Relaxed point defects in AsSb3S4Br4 (P1)

Each is one defect in a periodic cell, named by the atoms that it adds and removes. Nearby atoms may have rearranged, and its site needn't be the most stable one. Unless it was free, the lattice is the bulk crystal's, which may come from another functional.

One interstitial S atom (As4Br16S17Sb12, charge -2), loosely relaxed in r2SCAN+rVV10:
49
Lattice="-8.2396 -7.8412 0.0424 -8.3954 8.0039 0.0017 0.1044 -7.8977 -9.6557" pbc="T T T"
S -1.272 -7.836 -9.173
S -9.617 -7.73 -9.168
S -9.628 -3.783 -9.176
As -6.799 -11.574 -9.113
S -9.121 -11.685 -8.988
As -7.429 -3.725 -8.574
As -7.616 0.201 -8.177
As -7.59 -7.633 -8.137
Br -12.491 -9.811 -7.956
Br -4.206 -5.777 -7.988
Br -4.095 -9.844 -7.813
Br -12.47 -5.723 -7.8
Br -8.66 -1.808 -6.566
Br -8.319 -9.501 -6.513
Br -8.628 -5.785 -6.5
Br -8.386 1.952 -6.511
Sb -3.128 -7.8 -6.154
Sb -11.448 -7.678 -6.139
Sb -3.162 -3.817 -6.12
Sb -11.05 -3.726 -5.791
S -5.482 -7.749 -5.261
S -5.565 0.027 -5.286
S -5.484 -3.851 -5.218
S -13.67 -3.774 -5.214
S -2.784 -1.851 -4.361
S -11.177 -5.919 -4.26
S -2.748 -5.822 -4.348
S -11.215 -1.588 -4.264
Br -8.883 -3.751 -3.954
Sb -5.28 2.113 -3.559
Sb -5.049 -5.866 -3.473
Sb -13.567 -1.815 -3.529
Sb -5.085 -1.824 -3.492
Br -8.319 4.11 -3.178
Br -8.081 -7.806 -3.055
Br -8.169 0.156 -3.093
Br -12.331 -3.765 -1.694
S -7.197 -3.792 -1.734
Br -3.847 -3.854 -1.567
Br -4.006 0.128 -1.624
Br -12.36 0.198 -1.604
Sb -9.032 -1.886 -1.269
Sb -1.021 -1.893 -1.28
Sb -8.991 -5.703 -1.168
Sb -9.398 2.142 -1.237
S -7.11 5.969 -0.352
S -7.098 2.254 -0.305
S -6.825 -6.245 -0.105
S -6.882 -1.311 -0.131

One interstitial S atom (As4Br16S17Sb12, charge -4), loosely relaxed in r2SCAN+rVV10:
49
Lattice="-8.2396 -7.8412 0.0424 -8.3954 8.0039 0.0017 0.1044 -7.8977 -9.6557" pbc="T T T"
S -9.452 -11.673 -9.124
S -9.535 -7.774 -9.136
S -0.927 -7.827 -9.072
S -9.242 -3.681 -9.121
As -6.936 -3.361 -8.849
As -7.222 -11.593 -8.69
As -7.389 -7.558 -8.488
As -15.194 -7.545 -8.403
Br -4.265 -9.82 -7.952
Br -12.352 -5.883 -7.966
Br -11.894 -9.758 -7.915
Br -4.061 -5.805 -7.898
S -6.788 -1.467 -7.275
Br -8.285 -5.776 -6.655
Br -8.359 -9.704 -6.39
Br -8.793 2.223 -6.412
Br -9.288 -2.09 -6.241
Sb -11.525 -3.636 -6.075
Sb -3.069 -7.779 -6.035
Sb -11.17 -7.66 -6.011
Sb -2.785 -3.872 -6.049
S -5.537 -7.722 -5.327
S -5.328 -3.798 -5.274
S -14.004 -3.89 -5.204
S -5.332 0.117 -5.208
S -2.807 -5.901 -4.267
S -10.997 -5.65 -4.256
S -11.464 -1.803 -4.26
S -2.652 -1.839 -4.288
Sb -13.848 -1.804 -3.665
Sb -5.181 -5.818 -3.564
Sb -5.015 -1.894 -3.525
Sb -13.333 -5.76 -3.444
Br -8.298 -3.685 -3.205
Br -8.283 0.002 -3.22
Br -8.378 3.863 -3.134
Br -8.106 -7.622 -3.047
Br -12.522 0.197 -1.664
Br -3.86 -3.849 -1.615
Br -12.416 -3.707 -1.589
Br -3.93 0.113 -1.564
Sb -9.328 -1.842 -1.363
Sb -0.986 -1.844 -1.177
Sb -9.357 2.143 -1.218
Sb -9.223 -5.816 -1.101
S -15.19 -1.82 -0.819
S -6.863 -5.335 -0.582
S -7.014 1.826 -0.505
S -7.012 -1.797 -0.422

One interstitial S atom (As4Br16S17Sb12, charge +3, atomic moments summing to 0.7 μB), loosely relaxed in r2SCAN+rVV10:
49
Lattice="-8.2396 -7.8412 0.0424 -8.3954 8.0039 0.0017 0.1044 -7.8977 -9.6557" pbc="T T T"
S -1.103 -7.83 -9.167
S -9.524 -3.622 -9.122
S -9.632 -11.959 -8.963
S -8.999 -7.998 -8.914
As -15.496 -7.537 -8.609
As -7.389 -3.291 -8.365
As -6.976 -7.02 -8.22
Br -12.261 -5.854 -8.041
Br -4.205 -5.943 -8.026
As -7.645 -11.905 -7.948
Br -4.07 -9.904 -7.94
Br -12.405 -9.732 -7.944
Br -8.301 -1.81 -6.567
Br -8.265 -5.718 -6.516
Br -8.249 2.026 -6.483
Br -8.317 -10.221 -6.286
Sb -11.357 -3.948 -6.303
Sb -3.086 -7.715 -6.245
Sb -11.27 -7.818 -6.101
Sb -3.1 -3.807 -6.134
S -5.4 -7.887 -5.325
S -13.68 -3.887 -5.337
S -5.464 -3.859 -5.254
S -5.393 0.058 -5.335
S -2.72 -5.851 -4.405
S -10.923 -5.782 -4.418
S -2.718 -1.962 -4.373
S -11.088 -1.832 -4.448
Sb -13.477 -1.841 -3.653
Sb -13.248 -5.814 -3.58
Sb -5.068 -1.912 -3.56
Sb -5.028 -5.836 -3.524
Br -8.039 -7.924 -3.156
Br -8.335 0.096 -3.193
Br -8.183 -3.628 -3.025
Br -8.24 3.931 -3.003
Sb -9.956 -1.771 -2.198
Br -3.64 0.13 -1.797
Br -3.979 -3.927 -1.673
Br -12.197 -3.751 -1.677
Br -12.264 0.096 -1.68
Sb -1.001 -1.737 -1.391
Sb -9.26 -5.743 -1.113
Sb -9.276 2.347 -1.113
S -6.872 -5.878 -0.366
S -6.114 -0.969 -0.36
S -7.03 6.172 -0.421
S -6.928 2.341 -0.302
S -7.926 -1.645 -0.102

One interstitial Br atom (As4Br17S16Sb12, charge +1), loosely relaxed in r2SCAN+rVV10:
49
Lattice="-8.2396 -7.8412 0.0424 -8.3954 8.0039 0.0017 0.1044 -7.8977 -9.6557" pbc="T T T"
S -9.531 -11.763 -9.286
S -1.313 -7.8 -9.279
S -9.599 -7.643 -9.279
S -9.624 -3.703 -9.219
As -7.293 -11.713 -8.841
As -7.453 -3.416 -8.551
As -15.843 -7.392 -8.437
As -7.526 -7.265 -8.421
Br -12.625 -9.741 -7.966
Br -4.275 -5.818 -7.985
Br -4.09 -9.88 -7.941
Br -12.582 -5.641 -7.943
Br -9.012 -9.403 -6.789
Br -8.38 -1.804 -6.67
Br -8.439 1.976 -6.672
Br -8.375 -5.815 -6.613
Sb -3.229 -3.722 -6.257
Sb -11.334 -3.62 -6.259
Sb -11.557 -7.654 -6.075
Sb -3.059 -7.655 -6.121
Br -6.96 -10.672 -5.908
S -5.394 -7.768 -5.254
S -5.562 -3.873 -5.331
S -5.652 0.104 -5.221
S -13.551 -3.874 -5.08
S -2.754 -5.752 -4.393
S -2.919 -1.834 -4.408
S -11.014 -1.695 -4.403
S -11.137 -5.803 -4.319
Sb -5.104 -5.817 -3.582
Sb -5.244 -1.977 -3.566
Sb -13.288 -1.729 -3.407
Sb -5.171 1.873 -3.35
Br -8.299 -3.896 -3.216
Br -8.134 -7.809 -3.133
Br -8.215 0.159 -3.075
Br -8.262 4.071 -3.085
Br -4.026 -3.816 -1.666
Br -12.274 -3.735 -1.604
Br -4.166 0.065 -1.563
Br -12.388 0.196 -1.609
Sb -9.431 -5.78 -1.443
Sb -1.07 -1.866 -1.383
Sb -9.452 2.24 -1.358
Sb -9.337 -1.785 -1.329
S -7.063 -5.812 -0.512
S -7.023 -1.994 -0.491
S -7.144 6.108 -0.465
S -7.14 2.23 -0.373

One interstitial Br atom (As4Br17S16Sb12, charge +3), loosely relaxed in r2SCAN+rVV10:
49
Lattice="-8.2396 -7.8412 0.0424 -8.3954 8.0039 0.0017 0.1044 -7.8977 -9.6557" pbc="T T T"
S -9.5 -11.591 -9.173
S -1.13 -7.725 -9.245
S -9.499 -7.597 -9.166
S -9.591 -3.7 -9.207
As -15.571 -7.238 -8.502
As -7.356 -11.258 -8.437
As -7.35 -7.322 -8.4
As -7.467 -3.335 -8.443
Br -12.562 -9.645 -8.085
Br -12.501 -5.723 -8.054
Br -4.105 -9.625 -7.856
Br -4.122 -6.032 -7.864
Br -8.171 2.044 -6.75
Br -8.375 -1.798 -6.637
Br -8.252 -9.844 -6.537
Br -8.241 -5.894 -6.507
Sb -2.828 -7.92 -6.348
Sb -11.322 -7.601 -6.287
Sb -3.103 -3.57 -6.337
Sb -11.287 -3.85 -6.119
S -5.462 0.148 -5.479
S -13.693 -3.885 -5.358
S -5.449 -3.748 -5.352
S -4.87 -7.552 -4.781
Br -2.138 -5.352 -4.596
S -2.751 -1.753 -4.511
S -10.998 -5.798 -4.407
S -10.984 -1.975 -4.379
Sb -5.119 -1.691 -3.715
Sb -5.15 1.961 -3.634
Sb -13.323 -2.21 -3.503
Sb -5.788 -5.228 -3.271
Br -8.098 -3.732 -3.218
Br -8.139 0.159 -3.153
S -12.042 0.977 -3.182
Br -8.057 -7.8 -3.1
Br -7.945 4.128 -3.059
Br -4.212 -3.796 -1.696
Br -3.97 0.141 -1.738
Br -12.348 -3.874 -1.639
Sb -0.957 -1.751 -1.389
Sb -9.268 -1.562 -1.25
Sb -9.202 2.347 -1.292
Sb -9.322 -5.665 -1.213
Br -12.557 -0.21 -1.243
S -6.959 -5.66 -0.436
S -6.978 -1.75 -0.361
S -7.092 6.083 -0.412
S -6.947 2.174 -0.316

One interstitial Br atom (As4Br17S16Sb12, charge -1), relaxed in r2SCAN+rVV10:
49
Lattice="-8.2396 -7.8412 0.0424 -8.3954 8.0039 0.0017 0.1044 -7.8977 -9.6557" pbc="T T T"
S -9.308 -11.607 -9.361
S -1.365 -7.837 -9.175
S -9.751 -7.584 -9.185
S -9.7 -3.72 -9.137
As -7.614 -7.46 -8.383
As -7.551 -3.55 -8.415
As -7.646 0.345 -8.337
Br -12.521 -9.671 -7.871
Br -3.871 -9.693 -7.852
Br -4.204 -5.851 -7.912
Br -12.423 -5.76 -7.81
Br -6.516 -11.492 -7.521
Br -8.829 -9.35 -6.473
Br -8.515 -5.694 -6.517
Br -8.477 -1.913 -6.513
Br -8.663 1.878 -6.54
Sb -3.07 -7.76 -6.064
Sb -3.146 -3.79 -6.095
Sb -11.347 -7.769 -6.049
Sb -11.372 -3.799 -5.951
S -5.544 -3.83 -5.319
S -5.46 -7.83 -5.225
S -5.562 0.136 -5.214
S -13.705 -3.81 -4.975
S -2.862 -5.712 -4.283
S -2.922 -1.883 -4.292
S -11.064 -5.777 -4.205
S -11.121 -1.74 -4.244
Sb -5.213 -5.811 -3.568
Sb -5.286 -1.858 -3.569
Sb -13.439 -1.777 -3.367
Sb -5.157 2.017 -3.385
Br -8.434 0.35 -3.226
Br -8.229 -7.883 -3.118
Br -8.228 -3.807 -3.091
Br -8.289 4.137 -3.136
Br -4.053 0.065 -1.575
Br -12.425 0.282 -1.578
Br -4.161 -3.813 -1.519
Br -12.362 -3.717 -1.483
Sb -9.369 -5.829 -1.278
Sb -1.099 -1.87 -1.297
Sb -9.474 -1.564 -1.34
Sb -9.485 2.28 -1.306
S -7.133 -1.228 -0.524
S -7.043 -6.177 -0.379
S -7.194 2.206 -0.309
S -7.198 6.055 -0.323
As -7.126 -3.583 -0.081

One interstitial Br atom (As4Br17S16Sb12, charge -3), loosely relaxed in r2SCAN+rVV10:
49
Lattice="-8.2396 -7.8412 0.0424 -8.3954 8.0039 0.0017 0.1044 -7.8977 -9.6557" pbc="T T T"
S -9.532 -7.664 -9.178
S -1.134 -7.576 -9.169
S -9.418 -11.972 -9.115
S -9.577 -3.964 -9.136
As -7.381 -3.885 -8.491
As -7.38 -7.744 -8.399
As -15.703 -6.913 -8.281
As -7.37 -12.425 -8.214
Br -3.975 -9.905 -8.078
Br -12.335 -9.671 -8.036
Br -12.525 -5.824 -7.999
Br -4.332 -5.846 -8.039
Br -8.399 -9.284 -6.673
Br -8.341 -5.905 -6.501
Br -8.54 -2.564 -6.427
Sb -3.064 -7.796 -6.237
Sb -11.263 -7.745 -6.195
Sb -3.107 -3.873 -6.227
Sb -11.247 -3.736 -6.188
Br -8.581 0.508 -6.005
Br -8.475 -12.226 -5.881
S -5.478 -7.898 -5.331
S -13.677 -3.786 -5.315
S -5.493 -3.832 -5.331
S -5.384 0.067 -5.335
S -2.798 -5.852 -4.459
S -2.702 -1.91 -4.471
S -11.058 -1.758 -4.45
S -10.955 -5.756 -4.389
Sb -5.139 -5.879 -3.643
Sb -13.281 -5.756 -3.555
Sb -5.049 -1.907 -3.617
Sb -13.422 -1.822 -3.626
Br -8.085 -3.681 -3.093
Br -8.071 -7.983 -3.042
Br -8.133 0.022 -2.939
Br -8.246 4.277 -2.907
Br -3.951 -3.916 -1.767
Br -12.233 -3.79 -1.693
Br -3.937 0.121 -1.726
Br -12.382 0.22 -1.739
Sb -9.231 -5.799 -1.379
Sb -9.336 2.104 -1.287
Sb -9.127 -1.874 -1.126
Sb -9.292 6.084 -1.088
S -6.869 -5.759 -0.696
S -7.032 2.159 -0.473
S -6.927 -1.699 -0.195
S -7.073 5.929 -0.115

One interstitial Br atom (As4Br17S16Sb12, charge +2, atomic moments summing to 0.7 μB), loosely relaxed in r2SCAN+rVV10:
49
Lattice="-8.2396 -7.8412 0.0424 -8.3954 8.0039 0.0017 0.1044 -7.8977 -9.6557" pbc="T T T"
S -9.579 -7.616 -9.198
S -9.398 -11.487 -9.079
S -1.05 -7.664 -9.107
S -9.439 -3.774 -9.089
As -7.455 -7.298 -8.387
As -7.299 -3.392 -8.409
As -7.283 -11.157 -8.337
Br -3.613 -9.869 -8.29
As -15.547 -7.126 -8.327
Br -3.858 -5.708 -8.097
Br -12.394 -9.752 -7.87
Br -12.444 -5.725 -7.904
Sb -2.688 -7.992 -6.554
Br -8.281 -9.742 -6.485
S -5.206 -8.146 -6.487
Br -8.324 -5.833 -6.505
Br -8.268 -1.89 -6.53
Br -8.241 2.139 -6.531
Sb -3.059 -3.646 -6.241
Sb -11.279 -7.58 -6.064
Sb -11.309 -3.78 -6.044
S -5.424 0.184 -5.297
S -5.36 -3.86 -5.233
S -13.669 -3.688 -5.238
S -5.942 -7.762 -4.733
S -2.719 -1.762 -4.377
S -11.044 -1.659 -4.448
Br -2.715 -6.006 -4.317
S -11.005 -5.688 -4.268
Sb -13.403 -5.691 -3.511
Sb -5.044 -1.685 -3.527
Sb -5.157 -5.514 -3.283
Sb -13.264 -1.798 -3.303
Br -7.935 -3.919 -3.064
Br -8.048 0.18 -3.085
Br -8.161 4.201 -3.093
Br -8.311 -7.701 -2.868
Br -4.013 0.195 -1.679
Br -3.888 -3.796 -1.613
Br -12.213 -3.695 -1.602
Br -12.345 0.137 -1.511
Sb -9.212 2.358 -1.281
Sb -0.943 -1.772 -1.155
Sb -9.21 -1.584 -1.245
Sb -9.226 -5.56 -1.149
S -6.888 -5.638 -0.271
S -6.908 -1.671 -0.28
S -6.931 2.174 -0.308
S -7.004 6.116 -0.324

One interstitial Br atom (As4Br17S16Sb12, charge -2, atomic moments summing to 0.8 μB), loosely relaxed in r2SCAN+rVV10:
49
Lattice="-8.2396 -7.8412 0.0424 -8.3954 8.0039 0.0017 0.1044 -7.8977 -9.6557" pbc="T T T"
S -9.372 -12.004 -9.176
S -1.08 -7.613 -9.223
S -9.555 -7.692 -9.11
S -9.56 -3.902 -9.102
As -15.595 -6.937 -8.475
As -7.352 -3.834 -8.513
As -7.266 -12.452 -8.415
As -7.383 -7.744 -8.411
Br -4.006 -9.928 -8.045
Br -12.365 -9.689 -8.007
Br -12.488 -5.793 -7.973
Br -4.312 -5.843 -8.024
Br -8.435 -9.35 -6.527
Br -8.401 -5.827 -6.419
Br -8.453 -2.297 -6.449
Sb -3.131 -7.816 -6.225
Sb -3.153 -3.844 -6.22
Sb -11.245 -7.76 -6.139
Sb -11.268 -3.741 -6.146
Br -8.409 -12.349 -5.993
Br -8.526 0.635 -6.031
S -5.486 -7.909 -5.317
S -13.655 -3.798 -5.292
S -5.503 -3.823 -5.321
S -5.385 0.062 -5.309
S -2.798 -5.859 -4.462
S -10.977 -5.772 -4.361
S -2.717 -1.914 -4.424
S -11.057 -1.743 -4.415
Sb -5.123 -5.866 -3.641
Sb -5.064 -1.896 -3.588
Sb -13.406 -1.833 -3.575
Sb -13.304 -5.779 -3.531
Br -8.06 -8.003 -3.071
Br -8.113 -3.659 -3.09
Br -8.19 0.069 -2.913
Br -8.267 4.157 -2.935
Br -3.966 -3.919 -1.743
Br -12.224 -3.801 -1.67
Br -3.945 0.116 -1.688
Br -12.397 0.211 -1.712
Sb -9.28 -5.829 -1.449
Sb -9.398 2.107 -1.227
Sb -9.17 -1.857 -1.126
Sb -9.286 6.063 -1.15
S -6.858 -5.782 -0.812
S -7.07 2.121 -0.395
S -6.952 -1.653 -0.185
S -7.032 5.884 -0.231

Sb in place of one S atom (As4Br16S15Sb13, charge +1), loosely relaxed in r2SCAN+rVV10:
48
Lattice="-8.2396 -7.8412 0.0424 -8.3954 8.0039 0.0017 0.1044 -7.8977 -9.6557" pbc="T T T"
S -1.227 -7.76 -9.209
S -9.563 -11.751 -9.101
S -9.581 -3.565 -9.114
S -9.564 -7.839 -9.021
As -7.423 -3.258 -8.462
As -15.711 -7.28 -8.448
As -7.432 -11.505 -8.26
As -7.417 -7.801 -8.244
Br -4.441 -5.791 -8.146
Br -4.215 -9.857 -7.997
Br -12.394 -5.781 -8.016
Br -12.525 -9.718 -7.943
Br -8.303 -5.857 -6.7
Br -8.194 -1.891 -6.564
Br -8.424 1.941 -6.56
Br -8.37 -10.169 -6.344
Sb -3.174 -7.772 -6.187
Sb -11.356 -7.701 -6.188
Sb -3.174 -3.83 -6.182
Sb -11.398 -3.732 -6.221
S -5.489 -7.833 -5.302
S -5.509 -3.888 -5.297
S -13.72 -3.812 -5.329
S -5.457 0.132 -5.341
S -10.909 -5.73 -4.463
S -11.035 -1.689 -4.464
S -2.739 -5.856 -4.423
S -2.767 -1.945 -4.449
Sb -13.246 -5.737 -3.668
Sb -5.071 -5.842 -3.571
Sb -5.09 -1.927 -3.581
Sb -13.358 -1.763 -3.536
Br -8.114 -7.801 -3.145
Br -8.096 -3.836 -3.046
Br -8.295 3.999 -3.027
Br -7.871 0.234 -2.669
Br -4.047 -3.831 -1.709
Br -12.196 -3.691 -1.708
Br -3.891 0.034 -1.741
Br -12.353 0.146 -1.692
Sb -1.014 -1.705 -1.363
Sb -9.263 -5.666 -1.331
Sb -9.417 -1.788 -1.075
Sb -9.431 2.407 -1.065
Sb -6.641 1.72 -0.59
S -6.97 -5.768 -0.351
S -7.084 6.184 -0.429
S -7.079 -1.929 -0.16

Sb in place of one S atom (As4Br16S15Sb13, charge +3), loosely relaxed in r2SCAN+rVV10:
48
Lattice="-8.2396 -7.8412 0.0424 -8.3954 8.0039 0.0017 0.1044 -7.8977 -9.6557" pbc="T T T"
S -9.594 -11.622 -9.181
S -9.495 -3.747 -9.171
S -1.219 -7.692 -9.123
As -6.371 -7.874 -8.992
As -7.396 -11.429 -8.703
As -7.35 -3.292 -8.444
As -15.709 -7.122 -8.343
Sb -8.805 -7.691 -7.98
Br -12.518 -5.786 -7.967
Br -4.108 -9.9 -7.939
Br -12.5 -9.798 -7.867
Br -4.138 -5.846 -7.888
Br -8.298 -1.907 -6.645
Br -8.366 2.073 -6.564
Br -8.399 -9.697 -6.386
Br -8.323 -5.819 -6.326
Sb -11.529 -3.915 -6.223
Sb -3.099 -7.733 -6.145
Sb -3.148 -3.807 -6.11
Sb -11.529 -7.793 -5.968
S -5.423 -7.874 -5.252
S -5.483 -3.914 -5.203
S -13.837 -3.802 -5.238
S -5.615 0.045 -5.235
S -2.717 -5.87 -4.353
S -11.118 -5.798 -4.337
S -11.131 -1.861 -4.347
S -2.814 -1.872 -4.309
Sb -5.024 -5.867 -3.494
Sb -5.143 -1.934 -3.452
Sb -13.478 -1.816 -3.524
Sb -5.196 2.05 -3.527
Br -8.382 -0.014 -3.347
Br -8.333 -3.748 -3.18
Br -8.322 3.948 -3.078
Br -8.096 -7.754 -2.977
Sb -9.828 -1.811 -2.07
Br -3.975 -3.881 -1.636
Br -12.314 -3.815 -1.589
Br -12.239 0.086 -1.569
Br -3.98 0.092 -1.65
Sb -0.988 -1.661 -1.252
Sb -9.349 2.348 -1.271
Sb -9.515 -5.639 -1.159
S -7.253 -1.785 -0.599
S -7.001 1.895 -0.542
S -7.063 -5.549 -0.37
S -7.058 6.166 -0.387

Sb in place of one S atom (As4Br16S15Sb13, charge +5), loosely relaxed in r2SCAN+rVV10:
48
Lattice="-8.2396 -7.8412 0.0424 -8.3954 8.0039 0.0017 0.1044 -7.8977 -9.6557" pbc="T T T"
S -9.464 -11.732 -9.086
S -9.562 -7.781 -9.065
S -1.23 -7.724 -9.1
S -9.516 -3.774 -9.149
As -7.254 -11.634 -8.553
As -15.761 -7.26 -8.266
As -7.498 -3.302 -8.316
Br -4.56 -5.829 -8.081
Br -12.387 -5.772 -8.021
Br -12.438 -9.778 -7.92
Br -4.056 -9.784 -7.94
As -7.675 -7.905 -7.923
Br -8.389 2.031 -6.494
Br -8.4 -6.052 -6.431
Br -8.333 -1.9 -6.442
Br -8.283 -9.677 -6.344
Sb -11.372 -3.791 -6.276
Sb -11.295 -7.614 -6.213
Sb -3.082 -3.568 -6.163
Sb -11.37 -0.005 -6.088
S -13.792 -3.757 -5.494
S -5.528 0.068 -5.514
S -5.386 -7.792 -5.308
S -5.457 -3.88 -5.332
S -11.127 -5.752 -4.394
S -11.069 -1.814 -4.36
S -2.796 -1.81 -4.372
S -2.741 -5.854 -4.297
Sb -13.562 -5.739 -4.022
Sb -5.204 -1.926 -3.714
Sb -13.47 -1.656 -3.612
Sb -5.141 -5.818 -3.516
Br -8.119 -3.92 -3.125
Br -8.345 3.99 -3.073
Br -7.998 -7.754 -2.963
Br -8.196 0.345 -2.855
Sb -10.004 2.246 -2.006
Br -3.958 -3.877 -1.658
Br -12.469 0.134 -1.643
Br -12.262 -3.823 -1.479
Br -4.112 0.175 -1.487
Sb -9.182 -5.738 -1.4
Sb -1.045 -1.842 -1.054
Sb -9.326 -1.794 -1.046
Sb -5.62 2.129 -0.831
S -6.924 -5.708 -0.268
S -6.969 -1.964 -0.299
S -7.09 6.121 -0.269

Sb in place of one S atom (As4Br16S15Sb13, charge +7), loosely relaxed in r2SCAN+rVV10:
48
Lattice="-8.2396 -7.8412 0.0424 -8.3954 8.0039 0.0017 0.1044 -7.8977 -9.6557" pbc="T T T"
S -9.332 -7.857 -9.171
S -9.534 -3.714 -9.198
S -9.425 -11.495 -9.124
S -1.263 -7.719 -9.13
As -7.246 -11.762 -8.428
As -7.472 -3.242 -8.411
As -15.763 -7.322 -8.274
Br -4.597 -5.882 -8.095
Br -12.334 -5.774 -8.063
Br -12.428 -9.764 -7.999
Br -3.949 -9.782 -7.873
As -7.549 -7.95 -7.764
Br -8.418 -6.046 -6.542
Br -8.329 -1.848 -6.55
Br -8.432 2.016 -6.509
Sb -11.306 -7.659 -6.256
Br -8.265 -9.694 -6.245
Sb -11.36 -3.834 -6.232
Sb -3.196 -3.621 -6.226
Sb -11.352 0.018 -6.005
S -5.54 0.04 -5.604
S -13.789 -3.793 -5.518
S -5.565 -3.871 -5.383
S -5.399 -7.788 -5.303
S -11.13 -5.825 -4.383
S -2.821 -1.862 -4.446
S -2.767 -5.822 -4.256
S -11.121 -1.833 -4.316
Sb -13.556 -5.777 -4.056
Sb -5.236 -1.892 -3.847
Sb -13.52 -1.707 -3.616
Sb -5.158 -5.891 -3.529
Br -8.113 -7.564 -3.016
Br -8.338 -3.579 -3.028
Br -8.373 3.912 -3.037
Br -8.247 0.018 -2.902
Sb -10.187 2.418 -1.848
Br -12.586 0.151 -1.656
Br -3.861 -3.905 -1.571
Br -12.318 -3.822 -1.494
Br -4.078 0.164 -1.523
Sb -9.285 -5.821 -1.296
Sb -1.061 -1.835 -1.143
Sb -8.652 -1.78 -1.021
Sb -5.614 2.102 -0.839
S -6.958 -5.697 -0.255
S -7.102 6.215 -0.345
S -6.502 -2.114 -0.099

Sb in place of one S atom (As4Br16S15Sb13, charge -1), relaxed in r2SCAN+rVV10:
48
Lattice="-8.2396 -7.8412 0.0424 -8.3954 8.0039 0.0017 0.1044 -7.8977 -9.6557" pbc="T T T"
S -1.255 -7.777 -9.198
S -9.488 -11.687 -9.147
S -9.503 -7.671 -9.129
S -9.514 -3.745 -9.13
As -7.284 -3.543 -8.565
As -7.375 -11.377 -8.361
As -15.779 -7.408 -8.333
As -7.376 -7.437 -8.281
Br -4.115 -9.86 -7.96
Br -12.445 -9.794 -7.973
Br -4.17 -5.891 -7.989
Br -12.442 -5.782 -7.979
Br -8.424 2.054 -6.56
Br -8.339 -9.987 -6.471
Br -8.318 -5.88 -6.501
Br -8.646 -1.635 -6.455
Sb -11.379 -7.713 -6.154
Sb -3.12 -3.857 -6.175
Sb -11.366 -3.728 -6.156
Sb -2.984 -7.863 -6.121
S -5.485 0.088 -5.355
S -5.4 -7.874 -5.303
S -5.47 -3.91 -5.315
S -13.728 -3.822 -5.309
S -2.726 -5.868 -4.375
S -10.959 -5.794 -4.411
S -2.789 -1.909 -4.423
S -11.111 -1.79 -4.357
Sb -5.072 -5.895 -3.573
Sb -13.302 -5.786 -3.577
Sb -5.129 -1.93 -3.586
Sb -13.468 -1.809 -3.56
Br -8.315 4.144 -3.153
Br -8.118 -7.846 -3.084
Br -8.105 -3.819 -3.057
Br -8.137 0.062 -3.062
Br -12.167 -3.773 -1.73
Br -4.074 -3.831 -1.69
Br -12.402 0.123 -1.67
Br -3.977 0.05 -1.73
Sb -0.991 -1.86 -1.308
Sb -9.229 -5.719 -1.234
Sb -9.282 -1.694 -1.24
Sb -9.489 2.255 -1.23
Sb -6.757 2.247 -0.528
S -7.073 6.116 -0.398
S -6.955 -5.86 -0.284
S -7.003 -1.807 -0.251

Sb in place of one S atom (As4Br16S15Sb13, charge +2, atomic moments summing to 0.6 μB), loosely relaxed in r2SCAN+rVV10:
48
Lattice="-8.2396 -7.8412 0.0424 -8.3954 8.0039 0.0017 0.1044 -7.8977 -9.6557" pbc="T T T"
S -1.236 -7.718 -9.162
S -9.565 -11.689 -9.131
S -9.65 -7.866 -9.103
S -9.53 -3.608 -9.052
As -7.399 -11.525 -8.377
As -15.729 -7.222 -8.381
As -7.376 -3.188 -8.382
As -7.586 -7.842 -8.267
Br -4.532 -5.8 -8.2
Br -4.242 -9.901 -7.995
Br -12.413 -5.779 -8.013
Br -12.564 -9.733 -7.944
Br -8.312 -6.022 -6.65
Br -8.234 -1.855 -6.514
Br -8.434 2.061 -6.545
Br -8.28 -9.933 -6.442
Sb -11.356 -7.724 -6.204
Sb -3.205 -3.837 -6.207
Sb -11.446 -3.723 -6.248
Sb -3.18 -7.795 -6.149
S -5.495 -7.822 -5.281
S -5.514 -3.9 -5.29
S -13.743 -3.84 -5.288
S -5.443 0.116 -5.324
S -10.899 -5.771 -4.481
S -2.729 -1.974 -4.483
S -11.051 -1.69 -4.458
S -2.763 -5.853 -4.422
Sb -13.218 -5.76 -3.675
Sb -5.043 -1.947 -3.565
Sb -5.086 -5.847 -3.525
Sb -13.37 -1.748 -3.502
Br -8.126 -3.86 -3.081
Br -8.106 -7.783 -3.046
Br -8.231 4.04 -2.993
Br -7.888 0.235 -2.768
Br -3.797 -0.047 -1.751
Br -3.995 -3.862 -1.699
Br -12.199 -3.664 -1.687
Br -12.374 0.15 -1.677
Sb -9.303 -5.682 -1.336
Sb -1.013 -1.702 -1.269
Sb -9.391 -1.835 -1.192
Sb -9.342 2.434 -1.07
Sb -6.52 1.613 -0.675
S -6.994 -5.708 -0.323
S -7.061 -1.933 -0.253
S -7.07 6.245 -0.349
